Relaxed structures from a DFT study of a Si dangling bond (backed by two Si and one Ge, a centre of the Pb family) near the interface of SiO2 on Si0.75Ge0.25(001) strained to Si

They can include metastable forms and reference structures, such as a clean host or a free molecule. Learned potentials proposed many of the starting structures, and made any amorphous part.

A reaction's end (FGe20H6O69Si113, net moment 1 μB), relaxed in r2SCAN:
209
Lattice="10.8886 0 0 0 10.8886 0 0.5327 0.1803 30.2467" pbc="T T T"
O 8.331 2.709 0.244
O 2.819 8.196 0.151
Si 4.405 4.115 0.635
Si 1.661 7.101 0.593
Si 3.94 9.319 0.626
Si 1.285 1.276 0.705
Si 9.146 9.102 0.741
Si 7.253 1.565 0.757
Si 9.447 3.777 0.831
Si 7.457 7.377 0.753
Si 2.816 5.415 1.844
Si 5.585 8.202 1.936
Si 2.83 0.038 1.967
Si 5.686 2.769 2.048
Si 8.326 5.523 1.961
Si 0.099 8.203 1.961
Si 8.295 10.849 2.088
Si 0.052 2.606 2.172
Si 4.22 1.402 3.32
Si 1.506 4.069 3.312
Si 4.209 6.776 3.254
Si 1.474 9.552 3.338
Si 7.005 4.149 3.392
Si 9.705 6.804 3.369
Si 6.858 9.549 3.4
Si 9.618 1.276 3.513
Si 2.876 8.172 4.649
Si 2.881 2.759 4.703
Ge 5.539 5.446 4.737
Si 8.303 8.185 4.702
Si 8.317 2.755 4.774
Ge 0.145 5.408 4.752
Ge 0.129 10.819 4.835
Ge 5.515 10.908 4.781
Ge 1.526 1.394 6.144
Si 4.196 4.076 6.149
Ge 1.541 6.83 6.122
Ge 6.95 6.838 6.138
Si 4.162 9.499 6.134
Ge 6.936 1.407 6.168
Si 9.669 4.057 6.173
Si 9.616 9.474 6.183
Si 5.554 2.754 7.541
Si 2.874 5.442 7.534
Si 8.31 5.429 7.513
Si 11.01 8.15 7.523
Si 5.549 8.19 7.522
Si 2.855 10.876 7.524
Si 8.298 10.882 7.538
Si 0.133 2.724 7.551
Si 4.191 1.386 8.871
Si 9.645 1.365 8.908
Si 1.519 4.067 8.89
Si 6.956 4.08 8.889
Si 4.211 6.823 8.904
Si 9.656 6.789 8.875
Si 1.492 9.508 8.871
Si 6.92 9.533 8.888
Si 8.297 8.159 10.214
Si 2.889 2.745 10.276
Si 8.305 2.743 10.281
Ge 5.578 5.428 10.283
Ge 11.009 5.403 10.266
Si 2.856 8.194 10.268
Ge 5.529 10.909 10.264
Ge 11.014 10.855 10.274
Si 9.618 9.468 11.621
Ge 1.541 1.361 11.671
Ge 6.894 1.418 11.695
Si 4.223 4.077 11.708
Si 9.659 4.06 11.694
Ge 1.518 6.79 11.671
Ge 6.975 6.822 11.689
Si 4.171 9.562 11.674
Si 8.261 10.834 12.948
Si 11.048 2.715 13.03
Si 10.935 8.096 13.003
Si 5.56 8.233 12.99
Si 8.332 5.422 13.088
Si 2.923 5.459 13.086
Si 2.858 10.886 13.13
Si 5.535 2.768 13.17
Si 9.614 1.298 14.243
Si 1.408 9.426 14.315
Si 1.571 4.04 14.386
Si 4.264 6.934 14.414
Si 6.94 9.507 14.375
Si 6.969 4.137 14.502
Si 9.647 6.783 14.493
Si 4.186 1.379 14.571
Si 10.894 10.756 15.578
Si 8.374 2.654 15.689
Ge 11.093 5.38 15.781
Ge 5.762 5.749 15.844
Si 2.78 8.207 15.756
Si 8.277 8.208 15.801
Ge 5.691 10.915 15.828
Si 3.024 2.95 15.937
O 1.077 0.866 16.319
Si 10.074 3.614 16.971
Si 4.203 4.586 17.062
Si 1.786 6.536 17.103
Si 9.43 9.749 17.085
Si 7.328 1.159 17.162
H 3.616 0.147 17.33
Si 0.801 2.001 17.446
O 2.304 2.632 17.437
Ge 6.872 7.238 17.484
Si 3.449 9.575 17.537
O 3.025 5.592 17.619
O 8.396 10.905 17.662
O 4.995 3.948 18.333
H 9.639 4.005 18.325
O 6.817 2.018 18.45
O 1.042 7.068 18.443
O 10.023 8.954 18.387
Si 5.285 8.632 18.635
F 2.206 9.553 18.582
O 11.178 1.234 18.77
Si 6.311 3.418 19.095
O 7.513 4.513 19.105
O 9.521 6.447 19.186
Si 10.618 7.654 19.16
Si 7.944 6.07 19.371
O 5.941 9.907 19.46
O 4.818 7.55 19.799
Si 10.911 1.262 20.36
O 5.851 3.143 20.604
O 11.033 8.14 20.646
O 9.32 1.216 20.729
O 0.669 2.633 20.888
O 4.633 0.835 21.002
O 7.685 6.347 20.962
Si 5.631 10.458 20.961
O 0.681 10.802 20.98
O 3.257 3.026 21.223
Si 4.572 7.71 21.399
Si 4.708 2.388 21.456
O 1.579 5.003 21.632
Si 10.915 9.449 21.589
O 7.024 10.949 21.591
O 3.044 7.297 21.726
Si 8.589 0.275 21.841
Si 1.777 3.383 21.783
O 4.92 9.251 21.785
O 9.328 9.723 21.825
O 5.518 6.739 22.272
Si 7.009 6.144 22.424
Si 2.33 6.103 22.552
O 6.979 4.583 22.877
O 5.198 2.561 22.992
O 0.754 9.176 22.996
O 8.758 0.959 23.289
O 1.527 2.847 23.284
O 3.47 5.266 23.343
O 7.754 6.986 23.591
O 1.345 6.72 23.668
Si 6.199 3.521 23.832
H 1.978 3.257 24.029
Si 0.673 8.093 24.185
O 10.041 7.771 24.549
Si 8.087 1.214 24.728
O 7.206 2.571 24.664
O 5.335 4.377 24.903
Si 3.913 5.133 24.882
Si 8.595 7.235 24.95
O 7.176 10.811 25.142
O 2.741 4.212 25.535
O 1.407 8.675 25.483
O 4.029 6.584 25.569
O 9.305 1.445 25.766
O 8.719 5.824 25.753
O 7.944 8.374 25.91
O 5.427 8.839 25.945
Si 6.872 9.567 26.146
H 2.858 10.643 26.132
O 0.749 2.699 26.385
Si 4.534 7.675 26.655
Si 2.159 9.471 26.669
Si 2.025 3.58 26.838
Si 10.149 2.247 26.878
O 9.353 3.623 27.225
Si 8.963 5.201 27.229
O 3.246 8.42 27.298
O 3.106 2.634 27.574
O 6.917 10.197 27.646
O 5.277 4.171 27.654
O 1.619 4.803 27.803
O 5.398 6.852 27.764
O 1.081 9.972 27.772
O 10.172 6.047 27.933
O 5.363 1.463 27.968
O 10.348 1.208 28.113
O 7.595 5.371 28.065
Si 4.559 2.836 28.249
Si 6.013 5.462 28.332
Si 6.148 0.249 28.715
Si 0.576 5.547 28.783
Si 11.018 10.779 28.799
O 9.91 9.757 29.409
O 1.38 6.749 29.505
O 5.099 10.212 29.534
H 7.706 7.327 29.565
O 7.219 0.95 29.694
O 4.413 3.129 29.838
O 10.922 4.467 29.847
O 5.757 5.379 29.938
H 2.341 2.403 29.965
O 0.962 0.341 30.106

A reaction's end (FGe20H6O69Si113, net moment 1 μB), relaxed in r2SCAN:
209
Lattice="10.8886 0 0 0 10.8886 0 0.5327 0.1803 30.2467" pbc="T T T"
O 2.819 8.203 0.146
O 8.333 2.717 0.241
Si 4.415 4.123 0.633
Si 1.661 7.108 0.587
Si 3.94 9.325 0.622
Si 1.29 1.29 0.708
Si 7.46 7.386 0.748
Si 9.149 9.114 0.736
Si 7.255 1.575 0.756
Si 9.45 3.786 0.825
Si 2.818 5.421 1.836
Si 5.587 8.209 1.932
Si 2.833 0.046 1.965
Si 8.329 5.532 1.956
Si 0.101 8.211 1.957
Si 5.692 2.779 2.051
Si 8.296 10.857 2.086
Si 0.051 2.615 2.171
Si 4.209 6.781 3.248
Si 4.222 1.411 3.318
Si 1.507 4.077 3.309
Si 1.476 9.56 3.335
Si 7.009 4.16 3.391
Si 9.706 6.813 3.366
Si 6.857 9.557 3.398
Si 9.617 1.284 3.511
Si 2.876 8.176 4.643
Si 2.881 2.766 4.702
Ge 5.539 5.453 4.734
Si 8.301 8.193 4.701
Ge 5.514 0.027 4.78
Si 8.317 2.762 4.772
Ge 0.145 5.417 4.75
Ge 0.129 10.826 4.832
Ge 1.524 1.401 6.141
Si 4.196 4.084 6.147
Ge 1.541 6.839 6.12
Ge 6.949 6.846 6.136
Si 4.159 9.504 6.129
Ge 6.936 1.415 6.167
Si 9.668 4.064 6.17
Si 9.614 9.482 6.182
Si 11.019 2.73 7.548
Si 5.552 2.761 7.54
Si 8.307 5.433 7.511
Si 2.873 5.452 7.532
Si 5.546 8.199 7.519
Si 11.008 8.157 7.522
Si 2.848 10.876 7.519
Si 8.296 10.891 7.537
Si 4.19 1.381 8.859
Si 9.641 1.374 8.909
Si 1.516 4.073 8.884
Si 6.952 4.089 8.891
Si 4.206 6.835 8.902
Si 9.655 6.793 8.87
Si 1.481 9.518 8.878
Si 6.919 9.54 8.885
Si 8.297 8.164 10.208
Si 2.885 2.737 10.255
Si 8.301 2.75 10.285
Ge 5.573 5.442 10.283
Ge 11.005 5.406 10.263
Si 2.85 8.205 10.269
Ge 5.527 10.913 10.263
Ge 10.998 10.863 10.286
Si 9.598 9.473 11.633
Ge 1.539 1.373 11.67
Ge 6.893 1.419 11.697
Si 4.217 4.064 11.679
Si 9.657 4.068 11.699
Ge 1.511 6.796 11.667
Ge 6.977 6.837 11.688
Si 4.167 9.571 11.678
Si 11.042 2.717 13.038
Si 10.932 8.107 13.004
Si 5.558 8.24 12.993
Si 8.226 10.821 12.973
Si 2.912 5.43 13.052
Si 8.332 5.436 13.09
Si 2.859 10.907 13.132
Si 5.532 2.785 13.155
Si 9.615 1.281 14.235
Si 1.423 9.428 14.311
Si 1.542 4.072 14.4
Si 4.271 6.877 14.356
Si 6.878 9.539 14.423
Si 6.972 4.14 14.494
Si 9.634 6.809 14.498
Si 4.183 1.422 14.56
Si 10.899 10.746 15.583
Si 8.367 2.64 15.67
Si 2.814 8.152 15.691
Ge 11.081 5.423 15.816
Ge 5.774 5.753 15.843
Si 8.255 8.226 15.811
Si 3.025 2.999 15.922
Ge 5.569 10.919 15.917
O 1.066 0.895 16.303
Si 10.042 3.631 16.964
Si 7.3 1.169 17.143
Si 4.215 4.619 17.089
Si 1.812 6.583 17.119
Si 3.941 9.614 17.069
Si 9.415 9.758 17.095
Si 0.762 2.012 17.435
O 2.29 2.635 17.446
Ge 6.908 7.212 17.519
O 3.018 5.605 17.649
O 8.371 10.913 17.644
H 3.349 1.825 18.294
H 9.594 3.985 18.323
O 6.863 2.061 18.429
O 5.015 4.01 18.369
O 1.099 7.222 18.433
O 9.993 8.979 18.421
Si 5.283 8.611 18.639
F 4.048 1.29 18.662
O 11.197 1.222 18.768
Si 6.308 3.406 19.127
O 7.515 4.503 19.207
O 9.581 6.426 19.17
Si 10.627 7.679 19.167
Si 7.999 6.052 19.399
O 5.883 9.877 19.508
O 4.702 7.547 19.754
Si 10.921 1.225 20.36
O 5.838 3.039 20.612
O 9.333 1.154 20.722
O 11.035 8.131 20.664
O 0.666 2.591 20.91
O 7.78 6.386 20.989
Si 5.633 10.38 21.037
O 0.716 10.765 20.961
O 4.643 0.737 21.246
O 3.254 2.953 21.243
Si 4.548 7.632 21.371
Si 4.708 2.327 21.515
O 1.582 4.949 21.643
Si 10.958 9.431 21.624
O 7.063 10.84 21.601
O 3.021 7.25 21.737
Si 1.782 3.33 21.806
O 4.968 9.129 21.835
Si 8.608 0.243 21.864
O 9.388 9.715 21.918
O 5.5 6.584 22.142
Si 7.021 6.118 22.403
Si 2.316 6.055 22.567
O 7.051 4.557 22.859
O 5.194 2.61 23.037
O 0.834 9.146 23.011
O 8.739 0.998 23.279
O 1.529 2.808 23.311
O 3.465 5.236 23.358
O 7.639 6.999 23.616
O 1.321 6.666 23.677
Si 6.234 3.549 23.844
H 2.008 3.206 24.046
Si 0.652 8.047 24.181
O 9.988 7.758 24.423
Si 8.093 1.231 24.733
O 7.215 2.591 24.698
O 5.397 4.456 24.898
Si 3.939 5.141 24.889
Si 8.563 7.242 24.923
O 7.186 10.824 25.143
O 1.31 8.578 25.54
O 2.801 4.192 25.561
O 4.017 6.607 25.553
O 8.726 5.839 25.734
O 9.326 1.446 25.757
O 7.966 8.393 25.905
O 5.442 8.846 25.944
H 2.777 10.59 26.009
Si 6.885 9.578 26.146
O 0.761 2.713 26.379
Si 4.533 7.688 26.645
Si 2.117 9.444 26.643
Si 2.04 3.583 26.848
Si 10.16 2.26 26.869
O 9.357 3.635 27.204
Si 8.963 5.212 27.21
O 3.244 8.44 27.279
O 3.096 2.628 27.609
O 5.266 4.17 27.649
O 6.928 10.204 27.647
O 1.622 4.817 27.793
O 5.384 6.852 27.754
O 1.087 9.992 27.766
O 10.169 6.054 27.924
O 5.365 1.463 27.962
O 7.588 5.378 28.037
O 10.355 1.227 28.11
Si 4.56 2.833 28.256
Si 6.007 5.463 28.318
Si 6.153 0.254 28.713
Si 0.574 5.556 28.774
Si 11.024 10.797 28.795
O 9.916 9.775 29.406
O 1.376 6.759 29.5
O 5.104 10.214 29.53
H 7.71 7.33 29.56
O 7.218 0.96 29.694
O 4.434 3.123 29.846
O 10.922 4.473 29.838
O 5.763 5.382 29.927
H 2.35 2.427 29.981
O 0.972 0.359 30.099

A reaction's end (FGe20H6O69Si113, net moment 1 μB), relaxed in r2SCAN:
209
Lattice="10.8886 0 0 0 10.8886 0 0.5327 0.1803 30.2467" pbc="T T T"
O 2.818 8.199 0.149
O 8.329 2.712 0.242
Si 4.405 4.117 0.636
Si 1.659 7.104 0.592
Si 3.938 9.321 0.628
Si 1.289 1.277 0.706
Si 9.146 9.106 0.743
Si 7.252 1.569 0.759
Si 9.446 3.781 0.829
Si 7.457 7.38 0.754
Si 2.814 5.417 1.842
Si 5.585 8.205 1.936
Si 2.832 0.041 1.97
Si 5.686 2.772 2.05
Si 8.326 5.526 1.961
Si 0.099 8.205 1.962
Si 8.294 10.852 2.089
Si 0.051 2.608 2.168
Si 4.22 1.405 3.322
Si 1.504 4.071 3.312
Si 4.208 6.776 3.253
Si 1.474 9.555 3.339
Si 7.004 4.153 3.392
Si 9.704 6.807 3.37
Si 6.856 9.552 3.402
Si 9.618 1.279 3.512
Si 2.874 8.172 4.647
Si 2.88 2.762 4.704
Ge 5.537 5.448 4.738
Si 8.301 8.189 4.704
Si 8.316 2.757 4.772
Ge 0.144 5.411 4.753
Ge 0.128 10.823 4.835
Ge 5.514 10.912 4.784
Ge 1.525 1.396 6.144
Ge 1.54 6.834 6.123
Ge 6.949 6.841 6.139
Si 4.159 9.499 6.132
Ge 6.936 1.411 6.17
Si 4.195 4.08 6.15
Si 9.667 4.059 6.171
Si 9.614 9.478 6.184
Si 5.553 2.758 7.543
Si 2.873 5.447 7.535
Si 8.308 5.43 7.513
Si 5.548 8.195 7.521
Si 11.008 8.154 7.524
Si 2.851 10.872 7.522
Si 8.297 10.887 7.54
Si 11.019 2.726 7.55
Si 4.192 1.377 8.863
Si 9.642 1.371 8.911
Si 1.517 4.069 8.887
Si 6.954 4.084 8.892
Si 4.209 6.831 8.903
Si 9.656 6.79 8.874
Si 1.484 9.515 8.878
Si 6.92 9.536 8.888
Si 8.3 8.162 10.212
Si 2.885 2.733 10.258
Si 8.303 2.747 10.287
Ge 5.577 5.439 10.283
Ge 11.006 5.402 10.266
Si 2.853 8.201 10.269
Ge 5.531 10.91 10.268
Ge 11.003 10.861 10.286
Si 9.605 9.472 11.633
Ge 1.537 1.372 11.676
Ge 6.899 1.416 11.703
Si 4.223 4.06 11.678
Si 9.658 4.064 11.701
Ge 1.517 6.791 11.667
Ge 6.98 6.832 11.69
Si 4.167 9.568 11.679
Si 11.044 2.721 13.045
Si 10.939 8.103 13.001
Si 5.559 8.236 12.993
Si 8.243 10.824 12.978
Si 2.917 5.423 13.05
Si 8.335 5.432 13.093
Si 2.86 10.904 13.133
Si 5.534 2.781 13.156
Si 9.623 1.287 14.254
Si 1.423 9.426 14.311
Si 1.559 4.063 14.402
Si 4.271 6.872 14.356
Si 6.889 9.533 14.413
Si 6.973 4.135 14.497
Si 9.647 6.803 14.494
Si 4.178 1.425 14.561
Si 10.911 10.745 15.597
Si 8.372 2.651 15.689
Si 2.814 8.15 15.689
Ge 11.095 5.418 15.81
Ge 5.766 5.739 15.843
Si 8.266 8.222 15.8
Ge 5.58 10.921 15.894
Si 3.015 2.978 15.951
O 1.097 0.85 16.34
Si 10.079 3.616 16.958
Si 3.969 9.605 17.047
Si 7.296 1.164 17.142
Si 4.204 4.604 17.088
Si 1.818 6.581 17.123
Si 9.412 9.758 17.091
Si 0.8 1.997 17.448
O 2.292 2.652 17.447
Ge 6.926 7.193 17.499
O 8.36 10.904 17.646
O 3.028 5.611 17.658
H 9.65 3.988 18.319
O 6.798 2.015 18.447
O 5.011 3.985 18.365
O 1.104 7.224 18.438
O 9.985 8.973 18.416
Si 5.319 8.599 18.604
O 11.099 1.244 18.755
Si 6.325 3.415 19.102
O 7.55 4.483 19.144
F 2.848 0.319 19.239
O 9.591 6.423 19.183
Si 10.629 7.682 19.164
Si 8.01 6.038 19.374
O 5.943 9.875 19.467
O 4.74 7.569 19.756
H 3.432 0.564 19.943
Si 10.896 1.259 20.349
O 5.865 3.119 20.613
O 9.31 1.224 20.749
O 11.023 8.149 20.663
O 0.685 2.619 20.874
O 4.641 0.81 21.016
O 7.752 6.336 20.967
Si 5.658 10.416 20.967
O 0.656 10.802 20.987
O 3.268 2.98 21.241
Si 4.558 7.69 21.364
Si 4.734 2.385 21.482
O 1.601 4.984 21.618
Si 10.903 9.452 21.612
O 7.022 10.95 21.608
O 3.036 7.293 21.729
Si 1.782 3.365 21.781
O 4.933 9.22 21.789
Si 8.59 0.283 21.863
O 9.318 9.726 21.86
O 5.521 6.689 22.181
Si 7.018 6.128 22.401
Si 2.329 6.091 22.549
O 6.989 4.57 22.87
O 5.225 2.539 23.012
O 0.756 9.175 23.012
O 8.749 0.976 23.305
O 1.52 2.842 23.283
O 3.474 5.264 23.343
O 7.699 6.985 23.597
O 1.33 6.702 23.654
Si 6.217 3.523 23.847
H 1.962 3.256 24.032
Si 0.654 8.071 24.182
O 10.013 7.748 24.5
Si 8.088 1.219 24.75
O 7.217 2.584 24.695
O 5.34 4.385 24.899
Si 3.915 5.134 24.883
Si 8.571 7.229 24.939
O 7.171 10.818 25.15
O 2.745 4.212 25.535
O 1.364 8.623 25.506
O 4.029 6.588 25.562
O 8.704 5.822 25.747
O 9.311 1.435 25.782
O 7.945 8.379 25.903
O 5.426 8.842 25.947
H 2.821 10.611 26.077
Si 6.871 9.569 26.152
O 0.751 2.704 26.386
Si 4.532 7.677 26.655
Si 2.137 9.452 26.658
Si 2.028 3.582 26.841
Si 10.153 2.25 26.888
O 9.351 3.626 27.221
Si 8.961 5.204 27.224
O 3.239 8.419 27.291
O 3.11 2.635 27.574
O 5.279 4.171 27.651
O 6.918 10.195 27.651
O 1.623 4.807 27.804
O 5.394 6.851 27.761
O 1.077 9.976 27.766
O 10.175 6.049 27.917
O 5.366 1.463 27.965
O 10.358 1.218 28.126
O 7.595 5.375 28.063
Si 4.562 2.836 28.249
Si 6.012 5.462 28.332
Si 6.148 0.25 28.718
Si 0.574 5.552 28.779
Si 11.022 10.781 28.803
O 9.911 9.761 29.41
O 1.376 6.754 29.503
O 5.096 10.213 29.534
H 7.707 7.33 29.565
O 7.219 0.953 29.695
O 4.417 3.129 29.837
O 10.913 4.472 29.839
O 5.756 5.38 29.937
H 2.341 2.403 29.962
O 0.974 0.334 30.107

A reaction's end (FGe20H6O69Si113, net moment 1 μB), relaxed in r2SCAN:
209
Lattice="10.8886 0 0 0 10.8886 0 0.5327 0.1803 30.2467" pbc="T T T"
O 8.332 2.708 0.243
O 2.82 8.196 0.152
Si 4.408 4.112 0.635
Si 1.663 7.099 0.594
Si 3.94 9.318 0.626
Si 1.285 1.277 0.704
Si 9.148 9.101 0.742
Si 7.254 1.564 0.756
Si 9.447 3.775 0.833
Si 7.457 7.376 0.753
Si 2.818 5.413 1.843
Si 5.586 8.202 1.935
Si 2.83 0.039 1.965
Si 5.688 2.767 2.049
Si 8.326 5.522 1.96
Si 0.101 8.201 1.962
Si 8.297 10.848 2.088
Si 0.051 2.603 2.174
Si 4.218 1.403 3.319
Si 1.504 4.069 3.311
Si 4.208 6.776 3.254
Si 1.473 9.554 3.338
Si 7.004 4.151 3.391
Si 9.703 6.805 3.369
Si 6.856 9.55 3.399
Si 9.615 1.276 3.515
Si 2.874 8.173 4.648
Si 2.879 2.761 4.703
Ge 5.537 5.447 4.737
Si 8.3 8.187 4.702
Si 8.314 2.756 4.774
Ge 0.143 5.409 4.752
Ge 0.127 10.82 4.835
Ge 5.513 10.91 4.78
Ge 1.521 1.399 6.143
Si 4.192 4.08 6.148
Ge 1.538 6.834 6.121
Ge 6.947 6.842 6.137
Si 4.159 9.503 6.133
Ge 6.931 1.41 6.168
Si 9.665 4.061 6.172
Si 9.611 9.477 6.183
Si 5.548 2.758 7.54
Si 2.869 5.447 7.533
Si 8.305 5.433 7.513
Si 5.544 8.194 7.521
Si 11.006 8.154 7.522
Si 2.851 10.882 7.522
Si 8.293 10.886 7.537
Si 11.016 2.728 7.551
Si 4.184 1.393 8.87
Si 9.638 1.371 8.907
Si 1.512 4.074 8.889
Si 6.949 4.085 8.887
Si 4.205 6.829 8.903
Si 9.651 6.795 8.874
Si 1.487 9.515 8.868
Si 6.915 9.538 8.887
Si 8.293 8.165 10.212
Si 8.296 2.748 10.281
Si 2.881 2.754 10.275
Ge 5.572 5.432 10.282
Ge 11.002 5.409 10.266
Si 2.85 8.202 10.265
Ge 5.522 10.914 10.261
Ge 11.008 10.861 10.271
Si 9.612 9.476 11.619
Ge 1.533 1.369 11.669
Ge 6.882 1.424 11.694
Si 4.213 4.087 11.709
Si 9.651 4.067 11.692
Ge 1.511 6.801 11.669
Ge 6.969 6.828 11.685
Si 4.164 9.569 11.673
Si 8.253 10.841 12.944
Si 11.04 2.724 13.028
Si 10.927 8.104 13.004
Si 5.557 8.241 12.986
Si 8.323 5.428 13.086
Si 2.916 5.477 13.086
Si 2.85 10.895 13.128
Si 5.518 2.769 13.17
Si 9.603 1.308 14.239
Si 1.398 9.44 14.315
Si 1.563 4.055 14.378
Si 4.261 6.952 14.415
Si 6.931 9.52 14.371
Si 6.955 4.138 14.494
Si 9.637 6.791 14.491
Si 4.165 1.385 14.581
Si 10.886 10.773 15.577
Si 8.355 2.658 15.684
Ge 11.08 5.384 15.78
Ge 5.754 5.75 15.836
Si 2.778 8.228 15.756
Si 8.27 8.22 15.798
Ge 5.681 10.924 15.823
Si 3.006 2.969 15.935
O 1.065 0.894 16.308
Si 10.046 3.623 16.967
Si 4.194 4.596 17.062
Si 1.777 6.545 17.091
Si 9.421 9.761 17.084
Si 7.313 1.162 17.155
Si 0.78 2.023 17.439
O 2.256 2.703 17.426
Ge 6.873 7.229 17.475
F 3.543 0.211 17.629
O 3.022 5.614 17.616
Si 3.385 9.487 17.633
O 8.386 10.914 17.662
O 4.982 3.961 18.336
H 9.612 4.02 18.319
O 6.801 2.022 18.442
O 1.036 7.097 18.431
O 10.019 8.967 18.389
H 2.228 9.336 18.554
Si 5.278 8.578 18.654
O 11.187 1.231 18.764
Si 6.296 3.417 19.093
O 7.5 4.511 19.111
O 9.512 6.447 19.185
Si 10.602 7.656 19.155
Si 7.933 6.067 19.37
O 5.905 9.889 19.446
O 4.874 7.491 19.836
Si 10.912 1.257 20.352
O 5.84 3.136 20.602
O 11.034 8.137 20.639
O 9.322 1.208 20.719
O 0.666 2.625 20.891
Si 5.62 10.448 20.949
O 4.626 0.825 21.013
O 7.675 6.346 20.961
O 0.683 10.788 20.958
O 3.251 3.017 21.235
Si 4.595 7.689 21.425
Si 4.704 2.379 21.46
O 1.575 4.998 21.637
Si 10.912 9.444 21.585
O 7.023 10.934 21.56
O 3.059 7.281 21.73
Si 8.583 0.269 21.828
Si 1.772 3.377 21.788
O 4.92 9.241 21.784
O 9.328 9.719 21.821
O 5.535 6.741 22.328
Si 7.028 6.138 22.436
Si 2.333 6.094 22.555
O 6.994 4.575 22.882
O 5.203 2.557 22.993
O 0.753 9.175 22.989
O 8.742 0.955 23.276
O 1.514 2.844 23.289
O 3.469 5.253 23.348
O 7.804 6.975 23.584
O 1.351 6.723 23.666
Si 6.206 3.516 23.833
H 1.967 3.251 24.035
Si 0.69 8.101 24.188
O 10.067 7.783 24.587
Si 8.089 1.207 24.724
O 7.205 2.563 24.67
O 5.343 4.375 24.902
Si 3.919 5.126 24.885
Si 8.617 7.231 24.958
O 7.185 10.801 25.142
O 2.75 4.205 25.542
O 1.449 8.697 25.464
O 4.032 6.579 25.569
O 9.317 1.44 25.75
O 8.734 5.816 25.755
O 7.944 8.362 25.911
O 5.43 8.835 25.945
Si 6.877 9.559 26.148
H 2.886 10.653 26.168
O 0.756 2.692 26.385
Si 4.54 7.668 26.656
Si 2.179 9.474 26.676
Si 2.031 3.572 26.843
Si 10.154 2.238 26.871
O 9.358 3.613 27.223
Si 8.971 5.191 27.23
O 3.254 8.412 27.305
O 3.111 2.625 27.579
O 6.921 10.191 27.646
O 5.28 4.165 27.653
O 1.624 4.794 27.808
O 5.406 6.845 27.762
O 1.083 9.96 27.768
O 10.177 6.037 27.937
O 5.37 1.458 27.966
O 10.348 1.195 28.103
O 7.601 5.361 28.062
Si 4.564 2.829 28.25
Si 6.018 5.454 28.331
Si 6.152 0.244 28.715
Si 0.581 5.54 28.787
Si 11.022 10.772 28.794
O 9.915 9.753 29.409
O 1.384 6.745 29.506
O 5.101 10.208 29.533
H 7.708 7.325 29.564
O 7.223 0.945 29.695
O 4.419 3.123 29.839
O 10.927 4.462 29.852
O 5.762 5.374 29.937
H 2.342 2.41 29.97
O 0.968 0.343 30.097
